Relaxed surfaces of Li2SnSi15Y14 (Pmm2)

Miller indices refer to the conventional cell with roughly a = 4.3 Å, b = 3.8 Å, c = 42.1 Å. A slab's termination, or an adsorbate's site, needn't be the most stable one. Unless it was free, the lattice is the bulk crystal's, which may come from another functional.

A (110) slab (8 Li, 60 Si, 4 Sn and 56 Y atoms), relaxed in r2SCAN with the first 78 atoms held:
128
Lattice="5.7774 0 0 0 42.1558 0 0 0 29.6458" pbc="T T F"
Si 3.224 1.876 11.954
Si 0.335 8.532 11.954
Y 3.224 9.21 11.954
Y 0.335 11.533 11.954
Si 3.224 12.212 11.954
Si 0.335 19.085 11.954
Y 3.224 19.768 11.954
Y 0.335 22.08 11.954
Si 3.224 22.763 11.954
Si 0.335 29.636 11.954
Y 3.224 30.314 11.954
Y 0.335 32.64 11.954
Si 3.224 33.314 11.954
Sn 0.335 40.33 11.954
Li 4.836 0.442 13.388
Si 1.947 3.324 13.388
Y 4.836 3.867 13.388
Y 1.947 6.259 13.388
Si 4.836 6.936 13.388
Si 1.947 13.809 13.388
Y 4.836 14.492 13.388
Y 1.947 16.806 13.388
Si 4.836 17.487 13.388
Si 1.947 24.361 13.388
Y 4.836 25.041 13.388
Y 1.947 27.357 13.388
Si 4.836 28.038 13.388
Si 1.947 34.909 13.388
Y 4.836 35.598 13.388
Y 1.947 37.967 13.388
Si 4.836 38.487 13.388
Li 1.947 42.143 13.388
Si 0.671 1.876 14.823
Si 3.559 8.532 14.823
Y 0.671 9.21 14.823
Y 3.559 11.533 14.823
Si 0.671 12.212 14.823
Si 3.559 19.085 14.823
Y 0.671 19.768 14.823
Y 3.559 22.08 14.823
Si 0.671 22.763 14.823
Si 3.559 29.636 14.823
Y 0.671 30.314 14.823
Y 3.559 32.64 14.823
Si 0.671 33.314 14.823
Sn 3.559 40.33 14.823
Li 2.282 0.442 16.257
Si 5.171 3.324 16.257
Y 2.282 3.867 16.257
Y 5.171 6.259 16.257
Si 2.282 6.936 16.257
Si 5.171 13.809 16.257
Y 2.282 14.492 16.257
Y 5.171 16.806 16.257
Si 2.282 17.487 16.257
Si 5.171 24.361 16.257
Y 2.282 25.041 16.257
Y 5.171 27.357 16.257
Si 2.282 28.038 16.257
Si 5.171 34.909 16.257
Y 2.282 35.598 16.257
Y 5.171 37.967 16.257
Si 2.282 38.487 16.257
Li 5.171 42.143 16.257
Si 3.894 1.876 17.692
Si 1.006 8.532 17.692
Y 3.894 9.21 17.692
Y 1.006 11.533 17.692
Si 3.894 12.212 17.692
Si 1.006 19.085 17.692
Y 3.894 19.768 17.692
Y 1.006 22.08 17.692
Si 3.894 22.763 17.692
Si 1.006 29.636 17.692
Y 3.894 30.314 17.692
Y 1.006 32.64 17.692
Si 3.894 33.314 17.692
Sn 1.006 40.33 17.692
Si 1.35 3.428 7.604
Y 4.23 4.043 7.677
Y 1.369 6.331 7.731
Si 4.307 7.028 7.722
Li 2.867 1.133 8.223
Si 5.758 1.861 8.828
Li 0.288 40.456 8.82
Si 2.904 8.533 9.023
Si 0.136 12.297 9.115
Y 0.011 9.274 9.159
Y 2.993 11.58 9.156
Sn 3.236 40.349 9.2
Si 4.515 13.803 10.431
Si 1.674 38.531 10.366
Li 1.604 0.378 10.513
Si 4.514 3.279 10.471
Y 1.604 3.844 10.491
Y 4.561 37.886 10.547
Li 4.6 0.273 10.554
Y 4.502 6.253 10.551
Si 1.63 6.963 10.556
Y 1.627 14.538 10.581
Y 4.603 16.844 10.587
Si 1.727 17.568 10.557
Si 4.618 34.83 10.563
Y 1.731 35.561 10.584
Si 2.501 13.731 19.089
Y 5.401 14.456 19.06
Y 2.599 16.764 19.067
Si 2.593 24.332 19.088
Y 5.496 25.056 19.092
Y 2.609 27.334 19.091
Si 5.484 28.057 19.088
Y 5.516 35.577 19.123
Y 2.717 38.002 19.089
Si 5.641 38.376 19.132
Si 5.487 17.498 19.222
Si 2.633 34.863 19.223
Si 4.085 19.015 20.529
Y 1.226 19.731 20.491
Y 4.195 22.043 20.505
Y 1.313 30.335 20.508
Y 4.14 32.634 20.492
Si 1.232 33.355 20.543
Si 1.302 22.791 20.643
Si 4.195 29.591 20.642
Si 5.666 24.334 21.925
Y 2.81 25.052 21.884
Y 5.699 27.329 21.884
Si 2.781 28.047 21.925
